Relaxed structures from a DFT study of an O vacancy holding one H in amorphous In-Ga oxide (In:Ga = 1:1)

They can include metastable forms and reference structures, such as a clean host or a free molecule. Learned potentials proposed many of the starting structures, and made any amorphous part.

A periodic cell (Ga36HIn36O107, charge +1), relaxed in r2SCAN:
180
Lattice="13.2311 0 0 0 13.2311 0 0 0 13.2311" pbc="T T T"
O 8.337 9.645 0.029
In 3.05 0.685 0.071
Ga 0.873 3.399 0.075
O 9.26 5.171 0.201
O 6.856 6.852 0.208
In 11.27 1.073 0.297
O 6.862 3.989 0.39
In 4.867 10.534 0.424
O 4.314 8.517 0.829
In 11.026 4.267 0.863
O 12.532 5.587 0.921
O 1.853 4.59 1.034
O 12.753 2.576 1.053
O 9.315 11.836 1.112
Ga 7.793 5.502 1.157
Ga 0.245 9.155 1.195
O 4.68 5.622 1.298
O 1.814 7.588 1.299
O 6.304 11.579 1.45
O 12.275 13.051 1.544
In 5.955 2.497 1.588
O 11.843 10.112 1.633
O 2.002 0.703 1.875
O 9.791 1.363 1.906
In 7.936 10.364 1.983
Ga 3.379 4.59 2.056
In 5.601 7.36 2.054
O 1.563 10.001 2.206
O 4.059 2.914 2.32
Ga 2.989 8.813 2.288
In 0.733 6.024 2.387
O 4.26 0.066 2.541
Ga 9.366 12.913 2.593
O 4.036 10.395 2.674
In 2.47 11.889 2.678
In 0.138 1.146 2.79
O 10.296 4.09 2.834
O 7.279 6.194 2.761
O 12.896 7.972 2.753
Ga 11.065 8.739 2.778
Ga 12.099 11.577 2.753
Ga 5.996 12.728 2.901
H 6.798 3.803 3.022
O 9.332 9.308 2.998
O 6.732 1.277 3.106
O 6.651 8.891 3.207
Ga 3.284 1.524 3.297
O 10.306 6.981 3.294
Ga 10.324 2.353 3.391
O 2.471 5.304 3.478
O 7.891 12.13 3.496
O 4.019 7.815 3.612
O 0.45 12.201 3.568
O 10.665 12.304 3.76
O 1.628 2.174 3.994
Ga 10.963 5.437 3.986
O 12.791 5.359 4.007
In 8.451 7.711 4.056
O 11.89 1.79 4.184
Ga 6.629 4.955 4.192
O 11.818 9.884 4.204
In 5.12 9.797 4.384
Ga 0.042 8.637 4.471
O 5.515 11.955 4.623
O 9.235 1.57 4.671
O 4.854 5.067 4.749
Ga 3.385 6.349 4.703
Ga 7.405 1.792 4.827
O 2.664 12.384 4.801
O 1.503 7.201 4.934
O 4.245 1.562 4.991
O 7.681 6.098 5.241
O 1.209 9.825 5.208
Ga 1.038 11.651 5.397
In 10.92 0.297 5.485
O 6.894 3.458 5.534
Ga 4.21 12.994 5.55
Ga 0.135 6.024 5.643
In 7.482 11.933 5.585
Ga 1.404 2.747 5.687
O 10.534 4.803 5.655
O 12.266 7.681 5.775
O 9.279 8.662 5.819
In 10.763 10.182 5.914
In 4.707 3.373 6.043
O 3.955 9.717 6.109
O 12.615 12.318 6.053
O 6.941 0.63 6.175
O 6.785 10.048 6.195
O 0.162 4.01 6.277
O 9.499 11.915 6.422
In 8.602 4.767 6.513
In 2.275 8.534 6.488
O 3.545 6.806 6.552
O 2.72 3.564 6.736
O 1.42 1.348 6.971
In 11.462 3.35 6.951
Ga 8.04 8.888 7.105
O 11.694 1.278 7.232
O 9.411 3.005 7.301
Ga 0.034 0.203 7.419
O 1.498 11.58 7.373
O 4.476 12.812 7.355
O 0.42 6.407 7.452
Ga 12.549 7.968 7.636
O 11.916 9.887 7.631
In 5.217 9.402 7.651
O 6.676 7.978 7.893
O 4.675 2.472 8.034
O 1.021 8.902 8.134
In 6.081 0.779 8.174
Ga 2.791 2.07 8.185
In 0.896 4.6 8.31
O 8.66 5.807 8.265
Ga 3.881 6.33 8.318
Ga 9.009 11.735 8.282
O 8.85 9.857 8.435
O 5.451 5.322 8.505
O 7.297 12.266 8.549
Ga 0.207 10.756 8.584
In 3.099 12.004 8.711
O 12.102 4.179 8.803
O 11.273 7.619 8.923
O 7.079 2.534 8.955
Ga 8.909 2.639 8.989
O 3.832 8.132 8.958
O 13.068 12.593 9.056
O 2.606 5.398 9.212
O 10.449 11.686 9.331
O 2.628 0.658 9.437
Ga 5.746 3.739 9.425
In 7.065 6.553 9.4
O 4.854 10.567 9.351
O 1.679 2.94 9.481
In 10.643 9.54 9.557
O 9.484 1.024 9.68
In 10.143 6.059 9.702
In 11.411 0.11 10.066
In 1.725 8.675 10.094
O 1.983 10.875 10.09
O 9.626 3.843 10.183
O 12.82 9.712 10.18
O 5.547 0.297 10.304
In 6.392 11.632 10.42
O 8.712 7.491 10.507
Ga 4.729 8.995 10.597
Ga 1.324 1.311 10.691
O 12.677 1.619 10.802
In 11.803 3.559 10.81
O 6.933 4.807 10.822
O 4.767 3.159 10.889
O 5.865 7.541 10.888
In 2.642 4.166 10.974
Ga 8.762 0.501 11.319
O 1.315 7.107 11.34
O 11.246 5.553 11.351
Ga 5.719 1.656 11.526
O 8.111 12.029 11.505
O 3.205 9.043 11.607
O 0.448 4.345 11.742
O 10.597 10.169 11.661
O 5.872 10.073 11.782
O 7.602 1.825 11.857
O 3.699 5.644 11.913
Ga 1.906 11.38 11.917
O 1.524 13.179 11.936
In 8.527 3.764 11.986
In 7.538 8.291 12.013
Ga 12.354 9.788 11.998
O 10.417 13.155 12.022
In 12.857 6.397 12.248
O 2.148 2.413 12.254
In 5.62 5.374 12.407
O 10.554 2.868 12.581
Ga 9.356 11.134 12.636
In 2.894 7.312 12.778
O 0.618 10.453 12.822
O 12.465 8.277 13.055
O 3.305 11.755 13.147
O 5.053 1.387 13.217

A periodic cell (Ga36HIn36O107, charge +1), relaxed in HSE06:
180
Lattice="13.2311 0 0 0 13.2311 0 0 0 13.2311" pbc="T T T"
O 8.298 9.631 0.013
In 3.043 0.69 0.065
Ga 0.875 3.408 0.073
O 9.228 5.145 0.22
O 6.823 6.818 0.204
In 11.278 1.096 0.295
O 6.838 3.96 0.408
In 4.851 10.541 0.421
O 4.317 8.521 0.831
In 11.021 4.293 0.859
O 12.535 5.592 0.909
O 12.765 2.57 1.043
O 1.839 4.57 1.074
O 9.298 11.807 1.095
Ga 7.753 5.475 1.166
Ga 0.237 9.162 1.198
O 4.683 5.599 1.322
O 1.821 7.574 1.292
O 6.29 11.547 1.47
O 12.283 13.065 1.527
In 5.936 2.476 1.603
O 11.847 10.109 1.657
O 2.018 0.693 1.873
O 9.786 1.343 1.888
In 7.927 10.347 1.975
Ga 3.372 4.586 2.078
In 5.582 7.348 2.059
O 1.577 10.002 2.168
O 4.059 2.912 2.343
Ga 2.986 8.805 2.279
In 0.731 6.027 2.386
O 4.261 0.055 2.559
Ga 9.365 12.893 2.565
O 4.022 10.388 2.682
Ga 12.113 11.596 2.726
In 2.473 11.881 2.683
In 0.154 1.147 2.766
O 10.33 4.075 2.829
O 7.259 6.191 2.762
O 12.904 7.979 2.761
Ga 11.064 8.737 2.796
Ga 5.995 12.716 2.906
H 6.826 3.795 3.027
O 9.311 9.258 2.95
O 6.731 1.267 3.106
O 6.637 8.876 3.213
Ga 3.287 1.512 3.304
O 10.313 6.972 3.316
Ga 10.325 2.334 3.367
O 2.468 5.321 3.489
O 7.898 12.119 3.485
O 4.009 7.807 3.605
O 0.46 12.191 3.552
O 10.672 12.3 3.727
O 1.631 2.148 4.002
Ga 10.972 5.425 3.99
O 12.796 5.378 4.012
In 8.446 7.688 4.039
O 11.893 1.76 4.134
Ga 6.625 4.939 4.207
O 11.788 9.858 4.23
In 5.113 9.792 4.37
Ga 0.027 8.631 4.489
O 5.522 11.941 4.623
O 9.245 1.569 4.659
Ga 3.385 6.351 4.716
Ga 7.416 1.785 4.828
O 4.854 5.06 4.769
O 2.671 12.37 4.803
O 4.246 1.546 4.995
O 1.494 7.204 4.964
O 7.7 6.073 5.229
O 1.205 9.822 5.198
In 10.941 0.28 5.44
Ga 1.047 11.646 5.397
O 6.885 3.439 5.535
In 7.494 11.927 5.566
Ga 4.218 12.98 5.55
Ga 1.408 2.736 5.689
O 10.547 4.801 5.66
Ga 0.131 6.027 5.656
O 12.265 7.683 5.8
O 9.242 8.649 5.804
In 10.737 10.127 5.933
In 4.711 3.35 6.032
O 12.651 12.344 6.04
O 3.977 9.677 6.095
O 6.957 0.612 6.171
O 6.79 10.075 6.224
O 0.171 3.998 6.275
O 9.507 11.892 6.403
In 8.627 4.797 6.529
In 2.273 8.549 6.485
O 3.526 6.806 6.562
O 2.734 3.538 6.731
O 1.415 1.351 6.982
In 11.464 3.356 6.956
Ga 8.03 8.902 7.109
O 11.675 1.29 7.167
O 9.415 3.047 7.324
Ga 0.006 0.241 7.405
O 1.526 11.526 7.376
O 4.476 12.821 7.358
O 0.367 6.371 7.471
O 11.922 9.892 7.624
Ga 12.548 7.953 7.659
In 5.216 9.403 7.651
O 6.676 7.992 7.902
O 4.69 2.472 8.029
O 1.018 8.874 8.135
In 6.091 0.779 8.172
Ga 2.805 2.07 8.182
In 0.9 4.582 8.307
O 8.649 5.819 8.286
Ga 3.868 6.343 8.328
Ga 9.013 11.738 8.263
O 8.89 9.861 8.41
O 5.434 5.337 8.547
Ga 0.209 10.764 8.557
O 7.32 12.29 8.577
In 3.092 12.015 8.708
O 12.137 4.114 8.804
O 11.252 7.647 8.939
O 7.082 2.538 8.962
Ga 8.911 2.663 9.004
O 3.825 8.148 8.953
O 13.053 12.601 9.018
O 2.59 5.407 9.214
O 4.873 10.577 9.335
O 10.444 11.715 9.326
O 2.626 0.661 9.426
Ga 5.748 3.739 9.431
In 7.043 6.559 9.409
O 1.712 2.948 9.484
In 10.675 9.588 9.541
O 9.511 1.06 9.694
In 10.111 6.102 9.735
In 11.423 0.12 10.073
In 1.734 8.698 10.088
O 2.006 10.886 10.101
O 9.621 3.869 10.2
O 12.827 9.745 10.168
O 5.561 0.312 10.307
In 6.393 11.655 10.427
O 8.672 7.457 10.541
Ga 4.73 9.036 10.592
Ga 1.337 1.333 10.687
O 12.691 1.633 10.775
In 11.806 3.574 10.81
O 6.919 4.812 10.85
O 4.777 3.166 10.9
O 5.865 7.592 10.871
In 2.636 4.184 10.973
Ga 8.782 0.509 11.316
O 11.273 5.574 11.324
O 1.308 7.144 11.341
Ga 5.728 1.663 11.534
O 8.124 12.041 11.5
O 3.208 9.043 11.599
O 0.456 4.359 11.746
O 10.597 10.174 11.652
O 5.841 10.127 11.784
O 7.614 1.83 11.856
O 3.684 5.639 11.947
Ga 1.902 11.398 11.92
O 1.546 13.199 11.925
In 8.521 3.768 11.986
In 7.51 8.254 12.032
Ga 12.358 9.799 11.989
O 10.441 13.194 12.016
In 12.865 6.41 12.245
O 2.151 2.429 12.253
In 5.595 5.32 12.432
O 10.577 2.897 12.585
Ga 9.328 11.101 12.624
In 2.889 7.332 12.764
O 0.601 10.483 12.812
O 12.479 8.292 13.044
O 5.043 1.388 13.218
O 3.3 11.764 13.15

A periodic cell (Ga36HIn36O107, charge -1), relaxed in r2SCAN:
180
Lattice="13.2311 0 0 0 13.2311 0 0 0 13.2311" pbc="T T T"
Ga 0.902 3.467 0.05
In 3.03 0.729 0.134
O 3.143 11.754 0.131
O 6.824 6.928 0.154
In 11.254 1.1 0.317
O 6.909 3.829 0.532
O 9.286 5.071 0.468
In 4.819 10.586 0.476
O 12.65 5.476 0.849
O 1.95 4.685 0.908
O 4.329 8.537 0.852
O 12.887 2.513 1.022
O 9.324 11.804 1.136
In 11.118 4.187 1.224
Ga 0.28 9.124 1.166
O 4.661 5.645 1.288
O 1.838 7.594 1.262
O 6.298 11.589 1.477
O 12.234 13.031 1.532
O 11.864 10.063 1.6
In 5.832 2.402 1.663
Ga 8.053 4.768 1.771
O 1.931 0.668 1.915
O 9.73 1.332 1.86
In 5.734 7.364 1.949
Ga 3.394 4.581 2.04
In 7.929 10.345 1.988
O 3.85 2.821 2.167
O 1.562 9.942 2.249
In 0.782 6.024 2.347
Ga 3.03 8.783 2.301
O 4.237 0.09 2.502
In 2.432 11.863 2.612
Ga 9.345 12.915 2.624
O 12.913 7.923 2.724
Ga 11.089 8.639 2.72
O 9.323 9.068 2.727
O 4.03 10.403 2.706
Ga 12.07 11.536 2.708
In 0.045 1.168 2.785
O 7.23 6.104 2.776
Ga 5.955 12.708 2.919
H 6.062 3.863 3.048
O 6.702 1.228 3.132
O 8.587 3.742 3.228
O 6.68 8.885 3.204
Ga 3.171 1.487 3.299
Ga 10.037 2.522 3.308
O 10.369 6.839 3.312
O 2.505 5.306 3.457
O 7.892 12.063 3.51
O 0.408 12.163 3.541
O 4.059 7.806 3.618
Ga 11.047 5.211 3.816
O 10.655 12.235 3.76
O 1.528 2.165 4.015
O 12.883 5.32 3.987
In 8.494 7.596 3.984
O 11.71 1.89 4.059
Ga 6.561 4.95 4.236
O 11.789 9.814 4.151
Ga 0.039 8.615 4.444
In 5.143 9.779 4.391
O 9.182 1.4 4.607
O 5.479 11.978 4.629
Ga 3.391 6.371 4.719
Ga 7.406 1.85 4.788
O 2.621 12.397 4.764
O 4.807 5.104 4.906
O 1.535 7.205 4.923
O 4.155 1.574 4.961
O 1.157 9.811 5.246
O 7.637 6.128 5.278
In 10.911 0.367 5.403
Ga 1.003 11.643 5.351
O 6.855 3.473 5.543
O 10.538 4.671 5.516
Ga 4.162 13.002 5.543
Ga 0.155 6.018 5.628
In 7.463 12.017 5.596
Ga 1.369 2.75 5.707
O 12.289 7.642 5.748
O 9.281 8.771 5.659
In 10.786 10.298 5.856
O 12.56 12.298 6.008
In 4.66 3.355 6.064
O 3.951 9.72 6.111
O 6.884 0.702 6.164
O 6.752 10.122 6.157
O 0.133 4.018 6.297
In 8.616 4.739 6.424
O 9.488 11.962 6.431
In 2.274 8.538 6.507
O 3.539 6.833 6.6
O 2.659 3.591 6.75
In 11.461 3.345 6.947
Ga 8.041 8.952 6.945
O 1.397 1.335 6.971
O 11.72 1.279 7.178
O 9.416 3.004 7.297
O 4.433 12.82 7.342
Ga 0.028 0.153 7.395
O 0.472 6.423 7.435
O 1.435 11.604 7.367
Ga 12.565 7.98 7.591
O 11.892 9.872 7.586
O 6.711 7.952 7.687
In 5.23 9.387 7.651
O 4.615 2.413 7.965
In 6.048 0.843 8.158
Ga 2.776 2.043 8.178
O 8.688 5.723 8.246
O 1.02 8.924 8.163
In 0.923 4.615 8.316
O 8.824 9.844 8.349
Ga 9.005 11.729 8.28
Ga 3.923 6.375 8.366
O 7.298 12.314 8.527
O 5.522 5.428 8.642
Ga 0.125 10.719 8.569
In 3.065 11.985 8.7
O 12.072 4.248 8.81
O 11.296 7.587 8.846
O 7.075 2.639 8.942
Ga 8.909 2.653 8.994
O 3.855 8.175 8.978
O 13.006 12.547 9.029
O 2.635 5.421 9.219
In 7.188 6.721 9.318
O 4.842 10.636 9.276
O 2.588 0.638 9.435
O 10.404 11.615 9.386
O 1.723 2.964 9.488
O 9.478 1.005 9.627
Ga 5.981 3.949 9.646
In 10.266 5.947 9.582
In 10.528 9.423 9.587
In 11.392 0.078 10.06
In 1.738 8.686 10.133
O 9.663 3.792 10.223
O 12.758 9.69 10.182
O 1.992 10.883 10.158
O 5.569 0.394 10.273
O 8.954 7.571 10.419
In 6.369 11.72 10.395
Ga 4.756 9.149 10.624
Ga 1.345 1.355 10.704
O 12.688 1.614 10.729
O 6.165 7.964 10.668
O 4.881 3.232 10.945
In 11.834 3.556 10.857
O 7.081 4.942 10.941
In 2.747 4.21 10.975
Ga 8.772 0.543 11.295
O 11.242 5.564 11.332
O 1.362 7.078 11.352
Ga 5.772 1.692 11.546
O 8.099 12.09 11.493
O 3.231 8.992 11.619
O 0.499 4.347 11.675
O 10.532 10.127 11.703
O 7.659 1.903 11.821
O 3.922 5.704 11.808
O 5.609 10.405 11.794
In 7.78 8.135 12.043
Ga 12.304 9.771 12.004
Ga 1.871 11.418 11.974
O 1.538 13.222 11.96
O 10.421 13.201 12.009
In 8.674 3.826 12.107
O 2.202 2.451 12.236
In 12.875 6.372 12.22
In 5.756 5.298 12.633
Ga 9.293 11.154 12.636
O 10.671 2.943 12.667
In 2.984 7.247 12.784
O 0.575 10.448 12.819
O 12.467 8.245 13.037
O 5.06 1.329 13.197
O 8.167 9.738 13.182

A periodic cell (Ga36HIn36O107, charge -1), relaxed in HSE06:
180
Lattice="13.2311 0 0 0 13.2311 0 0 0 13.2311" pbc="T T T"
Ga 0.912 3.456 0.042
In 3.029 0.719 0.12
O 3.158 11.754 0.108
O 6.776 6.914 0.185
In 11.261 1.133 0.308
O 9.249 5.061 0.46
In 4.805 10.572 0.473
O 6.885 3.81 0.556
O 12.633 5.518 0.842
O 4.325 8.528 0.858
O 12.893 2.508 1.002
O 1.912 4.64 0.983
O 9.31 11.774 1.106
In 11.105 4.229 1.207
Ga 0.26 9.131 1.17
O 4.667 5.607 1.345
O 1.839 7.571 1.259
O 6.286 11.542 1.489
O 12.241 13.052 1.509
O 11.859 10.062 1.627
In 5.821 2.387 1.673
O 9.719 1.314 1.831
Ga 8.035 4.752 1.782
O 1.948 0.657 1.904
In 5.707 7.339 1.979
In 7.927 10.322 1.974
Ga 3.376 4.57 2.08
O 3.865 2.819 2.212
O 1.575 9.945 2.195
In 0.768 6.02 2.35
Ga 3.019 8.769 2.29
O 4.24 0.07 2.507
In 2.434 11.853 2.612
Ga 9.35 12.892 2.581
In 0.061 1.182 2.748
O 12.916 7.939 2.737
O 4.013 10.389 2.707
Ga 12.086 11.564 2.676
O 7.229 6.096 2.791
Ga 11.079 8.651 2.754
O 9.307 9.07 2.755
Ga 5.956 12.692 2.91
O 6.696 1.215 3.13
H 6.086 3.85 3.062
O 8.611 3.733 3.217
O 6.663 8.866 3.209
Ga 3.176 1.464 3.301
Ga 10.027 2.492 3.282
O 10.363 6.855 3.333
O 2.487 5.315 3.484
O 7.9 12.056 3.482
O 0.422 12.153 3.519
O 4.038 7.798 3.618
O 10.666 12.241 3.718
Ga 11.038 5.218 3.812
O 11.705 1.873 3.995
O 1.531 2.134 4.017
O 12.868 5.353 3.994
In 8.483 7.583 3.989
O 11.766 9.798 4.186
Ga 6.558 4.939 4.255
In 5.133 9.77 4.37
Ga 0.024 8.609 4.466
O 9.189 1.391 4.601
O 5.491 11.955 4.616
Ga 3.384 6.367 4.737
Ga 7.413 1.836 4.788
O 2.633 12.382 4.759
O 4.803 5.094 4.921
O 4.157 1.545 4.961
O 1.519 7.204 4.964
O 1.166 9.811 5.218
In 10.936 0.355 5.344
O 7.638 6.115 5.284
Ga 1.015 11.641 5.344
O 6.855 3.453 5.541
O 10.54 4.677 5.516
Ga 4.177 12.978 5.539
Ga 0.14 6.018 5.644
In 7.479 12.004 5.556
Ga 1.373 2.744 5.699
O 9.248 8.735 5.684
O 12.286 7.653 5.783
In 10.75 10.225 5.878
In 4.661 3.326 6.038
O 12.611 12.338 5.99
O 3.974 9.687 6.094
O 6.903 0.671 6.156
O 6.766 10.144 6.19
O 0.141 4.009 6.281
In 8.634 4.767 6.44
O 9.49 11.923 6.402
In 2.274 8.558 6.494
O 3.521 6.837 6.61
O 2.67 3.57 6.741
In 11.461 3.361 6.945
O 1.393 1.339 6.973
Ga 8.032 8.966 6.981
O 11.693 1.298 7.101
O 9.421 3.054 7.325
O 4.452 12.79 7.337
Ga 13.221 0.209 7.372
O 1.484 11.536 7.368
O 0.401 6.375 7.464
Ga 12.562 7.958 7.627
O 11.905 9.889 7.584
O 6.699 7.989 7.733
In 5.224 9.412 7.651
O 4.624 2.377 7.922
In 6.06 0.837 8.151
Ga 2.789 2.038 8.166
O 1.017 8.888 8.153
In 0.93 4.586 8.312
O 8.666 5.751 8.257
Ga 9.004 11.746 8.252
Ga 3.904 6.385 8.372
O 8.865 9.86 8.355
Ga 0.159 10.742 8.537
O 7.32 12.343 8.563
O 5.497 5.438 8.686
In 3.071 11.996 8.696
O 12.127 4.151 8.804
O 11.254 7.635 8.872
O 7.073 2.647 8.952
Ga 8.908 2.695 9.014
O 3.839 8.192 8.974
O 13.007 12.576 8.985
O 2.62 5.426 9.225
In 7.144 6.72 9.335
O 4.869 10.64 9.282
O 10.414 11.689 9.346
O 2.594 0.637 9.417
O 1.761 2.962 9.487
In 10.62 9.54 9.532
In 10.195 6.02 9.639
O 9.509 1.064 9.65
Ga 5.981 3.949 9.671
In 11.415 0.116 10.06
In 1.781 8.7 10.102
O 9.649 3.846 10.242
O 12.784 9.747 10.158
O 2.025 10.885 10.156
O 5.579 0.397 10.275
In 6.382 11.74 10.411
O 8.846 7.47 10.481
Ga 4.766 9.18 10.628
Ga 1.363 1.366 10.695
O 12.711 1.636 10.721
O 6.122 7.953 10.696
In 11.844 3.582 10.848
O 4.857 3.208 10.926
In 2.751 4.205 10.97
O 7.038 4.912 10.992
Ga 8.796 0.551 11.294
O 11.307 5.596 11.276
O 1.361 7.132 11.345
O 8.126 12.094 11.486
Ga 5.77 1.692 11.55
O 3.244 9.007 11.616
O 0.52 4.361 11.685
O 10.554 10.153 11.66
O 7.66 1.895 11.826
O 5.622 10.426 11.8
O 3.882 5.668 11.888
O 1.57 13.227 11.937
O 10.452 0.016 11.996
Ga 12.323 9.786 11.981
Ga 1.875 11.422 11.967
In 8.656 3.818 12.111
In 7.721 8.1 12.072
O 2.207 2.451 12.236
In 12.901 6.389 12.219
Ga 9.285 11.115 12.615
O 10.684 2.979 12.66
In 5.729 5.28 12.68
In 2.971 7.277 12.768
O 0.562 10.486 12.812
O 12.485 8.268 13.017
O 5.046 1.336 13.198
O 8.185 9.697 13.176

A periodic cell (Ga36HIn36O107, charge +1), relaxed in r2SCAN:
180
Lattice="13.2311 0 0 0 13.2311 0 0 0 13.2311" pbc="T T T"
O 8.339 9.607 0.02
O 5.118 1.498 0.119
Ga 0.892 3.384 0.094
O 6.786 6.836 0.084
In 3.14 0.717 0.158
In 11.287 1.056 0.276
O 6.998 4.006 0.334
In 4.859 10.49 0.455
In 11.062 4.224 0.832
Ga 7.94 5.588 0.852
O 12.51 5.607 0.91
O 4.35 8.457 0.859
O 1.851 4.616 1.026
O 12.753 2.579 1.061
O 9.313 11.831 1.099
Ga 0.258 9.161 1.196
O 1.834 7.577 1.306
O 4.778 5.494 1.374
O 6.294 11.558 1.466
O 11.85 10.119 1.629
O 12.268 13.048 1.553
In 6.009 2.772 1.807
O 1.99 0.693 1.902
O 9.8 1.365 1.89
In 7.937 10.365 1.963
Ga 3.352 4.569 2.08
In 5.645 7.276 2.062
O 1.586 9.979 2.216
O 3.982 2.879 2.333
Ga 3.01 8.769 2.314
In 0.722 6.033 2.373
O 7.721 6.402 2.45
O 4.231 0.032 2.569
Ga 9.371 12.914 2.577
O 12.908 7.983 2.746
O 4.049 10.35 2.69
In 2.474 11.866 2.683
In 0.129 1.14 2.8
O 10.276 4.118 2.789
Ga 11.078 8.77 2.787
Ga 12.102 11.575 2.764
Ga 5.989 12.749 2.892
O 9.362 9.419 3.047
O 6.702 1.29 3.163
H 7.91 5.836 3.243
O 6.668 8.822 3.227
Ga 3.265 1.494 3.338
Ga 10.3 2.378 3.373
O 10.326 7.064 3.366
O 2.45 5.313 3.48
O 7.89 12.148 3.482
O 4.051 7.755 3.624
O 0.447 12.196 3.58
O 10.658 12.304 3.764
O 1.608 2.143 4.032
O 12.774 5.371 3.982
Ga 10.95 5.465 3.957
Ga 6.392 4.572 4.098
In 8.496 7.855 4.135
O 11.866 1.81 4.17
O 11.846 9.901 4.205
In 5.133 9.771 4.392
Ga 0.055 8.627 4.47
O 5.518 11.941 4.621
O 9.226 1.577 4.661
Ga 3.361 6.324 4.74
O 2.661 12.357 4.816
Ga 7.395 1.734 4.873
O 4.753 4.987 4.91
O 7.682 5.903 4.851
O 1.502 7.195 4.944
O 4.21 1.538 5.047
O 1.215 9.815 5.213
Ga 1.03 11.638 5.405
In 10.898 0.318 5.471
O 6.826 3.378 5.587
O 10.506 4.812 5.612
Ga 0.121 6.015 5.629
In 7.489 11.918 5.566
Ga 4.209 12.957 5.569
Ga 1.369 2.705 5.719
O 12.268 7.68 5.763
O 9.317 8.7 5.892
In 10.81 10.261 5.912
O 3.961 9.704 6.111
O 12.577 12.281 6.054
O 6.95 0.584 6.228
In 4.641 3.318 6.175
O 0.136 4.001 6.227
O 6.796 10.045 6.193
In 8.541 4.755 6.393
O 9.483 11.919 6.449
In 2.269 8.537 6.511
O 3.514 6.805 6.584
O 2.64 3.525 6.84
In 11.438 3.355 6.905
O 1.386 1.308 7.001
O 11.671 1.274 7.211
O 9.384 3.004 7.228
Ga 8.046 8.927 7.152
Ga 13.217 0.181 7.421
O 0.389 6.375 7.444
O 1.485 11.54 7.379
O 4.461 12.794 7.382
Ga 12.536 7.949 7.623
O 11.904 9.881 7.638
In 5.214 9.382 7.657
O 6.665 7.931 7.798
O 4.632 2.434 8.131
O 1 8.88 8.148
In 6.057 0.758 8.224
Ga 2.742 2.025 8.246
O 8.633 5.805 8.151
In 0.927 4.564 8.267
Ga 3.863 6.331 8.344
Ga 8.989 11.753 8.317
O 5.417 5.293 8.513
O 8.783 9.877 8.52
Ga 0.18 10.731 8.577
O 7.285 12.285 8.621
In 3.073 11.98 8.722
O 12.154 4.089 8.751
O 7.08 2.523 8.929
Ga 8.915 2.612 8.919
O 11.227 7.622 8.876
O 3.794 8.146 8.955
O 13.057 12.566 9.052
O 2.582 5.404 9.235
In 7.058 6.54 9.342
O 10.453 11.675 9.332
O 4.856 10.569 9.35
O 2.603 0.619 9.478
O 1.677 2.926 9.544
Ga 5.772 3.728 9.463
O 9.498 1.01 9.65
In 10.113 6.042 9.63
In 10.625 9.527 9.561
In 11.424 0.097 10.075
O 9.663 3.829 10.091
In 1.709 8.687 10.117
O 1.989 10.877 10.138
O 12.815 9.696 10.184
O 5.532 0.321 10.395
O 8.704 7.47 10.461
In 6.363 11.648 10.467
Ga 4.707 9.019 10.583
Ga 1.351 1.309 10.764
O 12.697 1.587 10.846
In 11.848 3.546 10.762
O 6.978 4.808 10.766
O 5.877 7.602 10.765
O 4.84 3.214 10.996
In 2.605 4.202 11.004
O 11.332 5.561 11.195
Ga 8.774 0.47 11.288
O 1.333 7.099 11.351
O 8.12 12.005 11.505
Ga 5.749 1.664 11.64
O 3.21 9.054 11.631
O 10.6 10.15 11.664
O 7.646 1.809 11.826
O 0.452 4.333 11.769
O 5.856 10.074 11.805
In 8.591 3.716 11.894
In 7.501 8.315 11.942
O 3.712 5.643 11.952
Ga 12.362 9.791 12.003
Ga 1.931 11.403 11.966
O 10.425 13.134 12.01
O 1.583 13.201 12.019
In 12.851 6.398 12.233
O 2.187 2.427 12.294
In 5.614 5.208 12.375
O 10.592 2.842 12.531
Ga 9.358 11.11 12.633
In 2.908 7.322 12.782
O 0.62 10.465 12.834
O 12.486 8.279 13.053
O 9.416 5.215 13.193
O 3.324 11.754 13.214
